Relaxed structures from a DFT study of InMe3 adsorbed on bare α-quartz SiO2(0001), closed by siloxane bridges

They can include metastable forms and reference structures, such as a clean host or a free molecule. Learned potentials proposed many of the starting structures, and made any amorphous part.

A slab (C3H23InO77Si35), relaxed in r2SCAN+rVV10 with the first 56 atoms held:
139
Lattice="12.8783 0 0 -6.4392 11.153 0 0 0 29" pbc="T T F"
O 4.898 0.035 5
H 0.004 0.703 5.009
O 0.299 1.628 5
H 8.283 2.296 5.009
O 8.578 3.221 5
H 3.683 3.89 5.009
O 3.978 4.815 5
H -0.916 5.483 5.009
O -0.621 6.408 5
H 7.363 7.076 5.009
O 7.658 8.001 5
H 2.764 8.669 5.009
O 3.058 9.595 5
H -1.836 10.263 5.009
H 6.634 0.006 5.192
H 2.035 1.599 5.192
H 10.314 3.192 5.192
H 5.714 4.786 5.192
H 1.115 6.379 5.192
H -3.485 7.972 5.192
H 4.794 9.565 5.192
O 7.541 0.274 5.441
O 2.942 1.867 5.441
O -1.658 3.46 5.441
O 6.621 5.053 5.441
O 2.022 6.647 5.441
O -2.578 8.24 5.441
O 5.701 9.833 5.441
Si 4.106 0.968 6.098
Si -0.493 2.562 6.098
Si 7.786 4.155 6.098
Si 3.187 5.748 6.098
Si -1.413 7.341 6.098
Si 6.866 8.935 6.098
Si 2.267 10.528 6.098
O 9.677 0.513 6.697
O 5.077 2.107 6.697
O 0.478 3.7 6.697
O 8.757 5.293 6.697
O 4.157 6.887 6.697
O -0.442 8.48 6.697
O -5.042 10.073 6.697
O -0.869 1.538 7.291
O 7.41 3.131 7.291
O 2.81 4.724 7.291
O -1.789 6.317 7.291
O 6.49 7.911 7.291
O 1.891 9.504 7.291
O -2.709 11.097 7.291
Si 10.744 0.739 7.89
Si 6.144 2.333 7.89
Si 1.545 3.926 7.89
Si -3.054 5.519 7.89
Si 5.224 7.113 7.89
Si 0.625 8.706 7.89
Si -3.974 10.299 7.89
O 6.542 0.882 8.462
O 1.953 2.475 8.455
O 10.221 4.066 8.457
O 5.632 5.663 8.456
O 1.031 7.254 8.452
O -3.574 8.849 8.461
O 4.705 10.44 8.457
O 10.145 1.571 9.13
O 5.553 3.171 9.132
O 0.955 4.761 9.134
O -3.641 6.356 9.134
O 4.625 7.945 9.13
O 0.037 9.541 9.135
O -4.571 11.136 9.131
Si 1.864 1.482 9.714
Si 10.134 3.07 9.716
Si 5.546 4.671 9.718
Si 0.946 6.263 9.716
Si -3.654 7.855 9.722
Si 4.617 9.444 9.716
Si 0.024 11.04 9.723
O 7.706 0.242 10.694
O 0.556 1.61 10.667
O 3.103 1.826 10.693
O 8.827 3.179 10.671
O -1.496 3.412 10.684
O 4.232 4.785 10.663
O 6.788 5.019 10.692
O -0.368 6.381 10.659
O 2.189 6.614 10.688
O 7.913 7.957 10.673
O -2.412 8.213 10.693
O 3.308 9.553 10.668
O 5.866 9.788 10.681
O -1.287 11.143 10.675
Si 7.837 0.318 12.309
Si 0.51 1.429 12.286
Si 3.249 1.906 12.303
Si 8.791 3.027 12.297
Si -1.361 3.502 12.296
Si 4.192 4.625 12.287
Si 6.915 5.096 12.308
Si -0.408 6.213 12.284
Si 2.316 6.691 12.303
Si 7.872 7.803 12.299
Si -2.284 8.279 12.309
Si 3.273 9.4 12.294
Si 5.999 9.871 12.296
Si -1.325 10.985 12.3
O 8.869 1.475 12.709
O 4.275 3.069 12.682
O -0.319 4.656 12.668
O 7.948 6.251 12.711
O 3.349 7.847 12.705
O -1.251 9.434 12.714
O -5.835 11.027 12.666
O 3.766 0.491 12.86
O 6.382 0.594 12.941
O -0.826 2.091 12.861
O 7.445 3.681 12.86
O 10.067 3.784 12.932
O 2.842 5.271 12.853
O 5.46 5.379 12.934
O -1.757 6.859 12.85
O 0.861 6.971 12.93
O 6.524 8.459 12.857
O -3.736 8.561 12.94
O 1.928 10.055 12.859
O 4.547 10.161 12.927
O 1.787 2.187 12.95
H 0.816 5.135 15.202
H 4.328 1.948 15.34
H -0.258 0.536 15.38
H -5.07 10.967 15.358
H 4.15 3.707 15.506
H -0.632 4.143 15.485
In 1.631 2.547 15.681
C 0.737 0.57 15.826
C 0.395 4.328 15.801
C 3.79 2.74 15.861
H 0.371 4.661 16.841
H 0.634 0.316 16.884
H 4.041 2.662 16.922

A slab (C3H23InO77Si35), relaxed in r2SCAN+rVV10 with the first 56 atoms held:
139
Lattice="12.8783 0 0 -6.4392 11.153 0 0 0 29" pbc="T T F"
O 4.898 0.035 5
H 0.004 0.703 5.009
O 0.299 1.628 5
H 8.283 2.296 5.009
O 8.578 3.221 5
H 3.683 3.89 5.009
O 3.978 4.815 5
H -0.916 5.483 5.009
O -0.621 6.408 5
H 7.363 7.076 5.009
O 7.658 8.001 5
H 2.764 8.669 5.009
O 3.058 9.595 5
H -1.836 10.263 5.009
H 6.634 0.006 5.192
H 2.035 1.599 5.192
H 10.314 3.192 5.192
H 5.714 4.786 5.192
H 1.115 6.379 5.192
H -3.485 7.972 5.192
H 4.794 9.565 5.192
O 7.541 0.274 5.441
O 2.942 1.867 5.441
O -1.658 3.46 5.441
O 6.621 5.053 5.441
O 2.022 6.647 5.441
O -2.578 8.24 5.441
O 5.701 9.833 5.441
Si 4.106 0.968 6.098
Si -0.493 2.562 6.098
Si 7.786 4.155 6.098
Si 3.187 5.748 6.098
Si -1.413 7.341 6.098
Si 6.866 8.935 6.098
Si 2.267 10.528 6.098
O 9.677 0.513 6.697
O 5.077 2.107 6.697
O 0.478 3.7 6.697
O 8.757 5.293 6.697
O 4.157 6.887 6.697
O -0.442 8.48 6.697
O -5.042 10.073 6.697
O -0.869 1.538 7.291
O 7.41 3.131 7.291
O 2.81 4.724 7.291
O -1.789 6.317 7.291
O 6.49 7.911 7.291
O 1.891 9.504 7.291
O -2.709 11.097 7.291
Si 10.744 0.739 7.89
Si 6.144 2.333 7.89
Si 1.545 3.926 7.89
Si -3.054 5.519 7.89
Si 5.224 7.113 7.89
Si 0.625 8.706 7.89
Si -3.974 10.299 7.89
O 6.55 0.881 8.453
O 1.945 2.476 8.462
O 10.225 4.067 8.457
O 5.622 5.662 8.462
O 1.033 7.255 8.455
O -3.578 8.846 8.457
O 4.714 10.442 8.456
O 10.145 1.572 9.13
O 5.555 3.168 9.135
O 0.948 4.763 9.131
O -3.654 6.351 9.13
O 4.633 7.95 9.132
O 0.035 9.541 9.134
O -4.561 11.136 9.134
Si 1.865 1.482 9.723
Si 10.138 3.071 9.716
Si 5.543 4.667 9.723
Si 0.943 6.262 9.714
Si -3.664 7.85 9.716
Si 4.627 9.451 9.718
Si 0.026 11.043 9.716
O 5.151 0.008 10.66
O 7.709 0.24 10.688
O 0.555 1.584 10.674
O 3.108 1.839 10.693
O 8.829 3.18 10.669
O -1.492 3.415 10.682
O 4.233 4.77 10.676
O 6.787 5.022 10.694
O -0.364 6.389 10.667
O 2.183 6.605 10.693
O 7.907 7.959 10.671
O -2.416 8.191 10.683
O 3.312 9.566 10.663
O 5.869 9.799 10.693
Si 7.836 0.318 12.303
Si 0.513 1.43 12.3
Si 3.236 1.906 12.309
Si 8.793 3.027 12.294
Si -1.36 3.498 12.296
Si 4.195 4.613 12.301
Si 6.917 5.097 12.309
Si -0.41 6.209 12.286
Si 2.329 6.686 12.303
Si 7.872 7.807 12.297
Si -2.281 8.282 12.295
Si 3.273 9.405 12.287
Si 5.996 9.876 12.309
Si -1.327 10.993 12.284
O 8.869 1.474 12.706
O 4.269 3.062 12.715
O -0.316 4.655 12.668
O 7.95 6.255 12.709
O 3.356 7.848 12.68
O -1.238 9.435 12.667
O -5.85 11.031 12.711
O 3.763 0.486 12.851
O 6.381 0.597 12.931
O -0.834 2.087 12.858
O 1.784 2.188 12.941
O 7.448 3.682 12.859
O 10.067 3.788 12.928
O 2.846 5.272 12.861
O 5.463 5.374 12.941
O -1.746 6.871 12.86
O 0.867 6.968 12.949
O 6.526 8.461 12.86
O -3.731 8.564 12.931
O 1.923 10.051 12.854
O 4.541 10.159 12.935
H -0.107 9.955 15.214
H 3.4 6.766 15.344
H 0.422 4.624 15.364
H -1.2 5.356 15.386
H 3.212 8.524 15.5
H -1.559 8.963 15.475
In 0.698 7.358 15.676
C -0.204 5.386 15.83
C -0.534 9.142 15.8
C 2.857 7.558 15.859
H -0.565 9.461 16.845
H -0.306 5.136 16.889
H 3.105 7.487 16.922

A slab (C3H23InO77Si35), relaxed in r2SCAN+rVV10 with the first 56 atoms held:
139
Lattice="12.8783 0 0 -6.4392 11.153 0 0 0 29" pbc="T T F"
O 4.898 0.035 5
H 0.004 0.703 5.009
O 0.299 1.628 5
H 8.283 2.296 5.009
O 8.578 3.221 5
H 3.683 3.89 5.009
O 3.978 4.815 5
H -0.916 5.483 5.009
O -0.621 6.408 5
H 7.363 7.076 5.009
O 7.658 8.001 5
H 2.764 8.669 5.009
O 3.058 9.595 5
H -1.836 10.263 5.009
H 6.634 0.006 5.192
H 2.035 1.599 5.192
H 10.314 3.192 5.192
H 5.714 4.786 5.192
H 1.115 6.379 5.192
H -3.485 7.972 5.192
H 4.794 9.565 5.192
O 7.541 0.274 5.441
O 2.942 1.867 5.441
O -1.658 3.46 5.441
O 6.621 5.053 5.441
O 2.022 6.647 5.441
O -2.578 8.24 5.441
O 5.701 9.833 5.441
Si 4.106 0.968 6.098
Si -0.493 2.562 6.098
Si 7.786 4.155 6.098
Si 3.187 5.748 6.098
Si -1.413 7.341 6.098
Si 6.866 8.935 6.098
Si 2.267 10.528 6.098
O 9.677 0.513 6.697
O 5.077 2.107 6.697
O 0.478 3.7 6.697
O 8.757 5.293 6.697
O 4.157 6.887 6.697
O -0.442 8.48 6.697
O -5.042 10.073 6.697
O -0.869 1.538 7.291
O 7.41 3.131 7.291
O 2.81 4.724 7.291
O -1.789 6.317 7.291
O 6.49 7.911 7.291
O 1.891 9.504 7.291
O -2.709 11.097 7.291
Si 10.744 0.739 7.89
Si 6.144 2.333 7.89
Si 1.545 3.926 7.89
Si -3.054 5.519 7.89
Si 5.224 7.113 7.89
Si 0.625 8.706 7.89
Si -3.974 10.299 7.89
O 6.55 0.881 8.453
O 1.945 2.476 8.462
O 10.225 4.067 8.457
O 5.622 5.662 8.462
O 1.033 7.255 8.455
O -3.577 8.846 8.458
O 4.715 10.442 8.456
O 10.145 1.572 9.13
O 5.555 3.168 9.135
O 0.947 4.763 9.131
O -3.654 6.351 9.13
O 4.633 7.95 9.132
O 0.035 9.541 9.134
O -4.561 11.136 9.134
Si 1.865 1.482 9.723
Si 10.138 3.071 9.716
Si 5.544 4.667 9.723
Si 0.943 6.262 9.713
Si -3.664 7.85 9.717
Si 4.628 9.451 9.718
Si 0.026 11.043 9.716
O 5.151 0.008 10.66
O 7.709 0.241 10.688
O 0.555 1.584 10.674
O 3.108 1.839 10.693
O 8.829 3.18 10.669
O -1.492 3.415 10.682
O 4.233 4.769 10.676
O 6.787 5.022 10.693
O -0.363 6.39 10.667
O 2.183 6.604 10.692
O 7.907 7.959 10.671
O -2.415 8.191 10.684
O 3.313 9.567 10.662
O 5.869 9.798 10.693
Si 7.836 0.317 12.304
Si 0.514 1.43 12.3
Si 3.236 1.906 12.309
Si 8.794 3.026 12.295
Si -1.359 3.498 12.296
Si 4.196 4.612 12.301
Si 6.918 5.097 12.309
Si -0.409 6.209 12.286
Si 2.33 6.686 12.301
Si 7.872 7.807 12.297
Si -2.28 8.281 12.296
Si 3.273 9.405 12.286
Si 5.997 9.875 12.309
Si -1.327 10.993 12.284
O 8.869 1.473 12.706
O 4.269 3.061 12.715
O -0.315 4.655 12.666
O 7.95 6.255 12.709
O 3.358 7.848 12.678
O -1.237 9.435 12.667
O -5.849 11.031 12.711
O 3.763 0.486 12.851
O 6.381 0.596 12.931
O -0.833 2.087 12.858
O 1.784 2.188 12.941
O 7.449 3.682 12.859
O 10.068 3.787 12.928
O 2.847 5.272 12.861
O 5.464 5.373 12.941
O -1.744 6.87 12.861
O 0.869 6.968 12.949
O 6.526 8.461 12.861
O -3.731 8.563 12.932
O 1.923 10.05 12.853
O 4.542 10.159 12.934
H -0.14 9.92 15.223
H 0.498 4.604 15.338
H 3.433 6.809 15.339
H -1.14 5.297 15.403
H 3.204 8.562 15.492
H -1.572 8.895 15.47
In 0.718 7.34 15.675
C -0.135 5.345 15.826
C -0.553 9.095 15.802
C 2.872 7.589 15.854
H -0.597 9.409 16.849
H -0.209 5.08 16.884
H 3.124 7.526 16.916

A slab (C3H23InO77Si35), relaxed in r2SCAN+rVV10 with the first 56 atoms held:
139
Lattice="12.8783 0 0 -6.4392 11.153 0 0 0 29" pbc="T T F"
O 4.898 0.035 5
H 0.004 0.703 5.009
O 0.299 1.628 5
H 8.283 2.296 5.009
O 8.578 3.221 5
H 3.683 3.89 5.009
O 3.978 4.815 5
H -0.916 5.483 5.009
O -0.621 6.408 5
H 7.363 7.076 5.009
O 7.658 8.001 5
H 2.764 8.669 5.009
O 3.058 9.595 5
H -1.836 10.263 5.009
H 6.634 0.006 5.192
H 2.035 1.599 5.192
H 10.314 3.192 5.192
H 5.714 4.786 5.192
H 1.115 6.379 5.192
H -3.485 7.972 5.192
H 4.794 9.565 5.192
O 7.541 0.274 5.441
O 2.942 1.867 5.441
O -1.658 3.46 5.441
O 6.621 5.053 5.441
O 2.022 6.647 5.441
O -2.578 8.24 5.441
O 5.701 9.833 5.441
Si 4.106 0.968 6.098
Si -0.493 2.562 6.098
Si 7.786 4.155 6.098
Si 3.187 5.748 6.098
Si -1.413 7.341 6.098
Si 6.866 8.935 6.098
Si 2.267 10.528 6.098
O 9.677 0.513 6.697
O 5.077 2.107 6.697
O 0.478 3.7 6.697
O 8.757 5.293 6.697
O 4.157 6.887 6.697
O -0.442 8.48 6.697
O -5.042 10.073 6.697
O -0.869 1.538 7.291
O 7.41 3.131 7.291
O 2.81 4.724 7.291
O -1.789 6.317 7.291
O 6.49 7.911 7.291
O 1.891 9.504 7.291
O -2.709 11.097 7.291
Si 10.744 0.739 7.89
Si 6.144 2.333 7.89
Si 1.545 3.926 7.89
Si -3.054 5.519 7.89
Si 5.224 7.113 7.89
Si 0.625 8.706 7.89
Si -3.974 10.299 7.89
O 6.542 0.882 8.463
O 1.952 2.475 8.455
O 10.221 4.066 8.457
O 5.633 5.663 8.456
O 1.031 7.254 8.453
O -3.574 8.849 8.462
O 4.706 10.44 8.457
O 10.144 1.571 9.13
O 5.552 3.171 9.132
O 0.955 4.761 9.134
O -3.641 6.356 9.134
O 4.626 7.946 9.13
O 0.036 9.541 9.135
O -4.572 11.136 9.131
Si 1.863 1.482 9.714
Si 10.134 3.07 9.716
Si 5.547 4.671 9.717
Si 0.946 6.264 9.716
Si -3.654 7.855 9.723
Si 4.619 9.445 9.716
Si 0.024 11.04 9.723
O 7.707 0.242 10.694
O 0.556 1.609 10.668
O 3.103 1.824 10.692
O 8.827 3.179 10.671
O -1.496 3.41 10.683
O 4.232 4.787 10.662
O 6.789 5.019 10.692
O -0.368 6.382 10.66
O 2.189 6.614 10.688
O 7.914 7.957 10.674
O -2.411 8.213 10.693
O 3.31 9.554 10.669
O 5.867 9.789 10.682
O -1.286 11.143 10.677
Si 7.838 0.318 12.309
Si 0.511 1.429 12.286
Si 3.25 1.907 12.301
Si 8.792 3.027 12.297
Si -1.361 3.502 12.296
Si 4.193 4.625 12.286
Si 6.916 5.096 12.308
Si -0.407 6.213 12.284
Si 2.316 6.691 12.304
Si 7.873 7.803 12.299
Si -2.283 8.279 12.309
Si 3.275 9.4 12.295
Si 6 9.871 12.297
Si -1.324 10.986 12.302
O 8.87 1.475 12.709
O 4.278 3.068 12.678
O -0.317 4.656 12.666
O 7.949 6.251 12.71
O 3.35 7.846 12.706
O -1.251 9.435 12.715
O -5.835 11.028 12.668
O 3.767 0.493 12.862
O 6.384 0.594 12.942
O -0.825 2.091 12.861
O 1.788 2.19 12.948
O 7.446 3.681 12.86
O 10.067 3.784 12.932
O 2.843 5.271 12.853
O 5.461 5.38 12.934
O -1.756 6.859 12.851
O 0.862 6.97 12.931
O 6.526 8.46 12.858
O -3.735 8.561 12.941
O 1.93 10.055 12.86
O 4.549 10.161 12.928
H 0.744 5.178 15.235
H -5.023 11.014 15.346
H -0.226 0.545 15.405
H 4.339 2.087 15.351
H 4.093 3.84 15.483
H -0.682 4.139 15.463
In 1.619 2.599 15.676
C 0.777 0.6 15.831
C 0.333 4.344 15.805
C 3.77 2.868 15.856
H 0.702 0.338 16.889
H 4.02 2.821 16.919
H 0.278 4.648 16.853
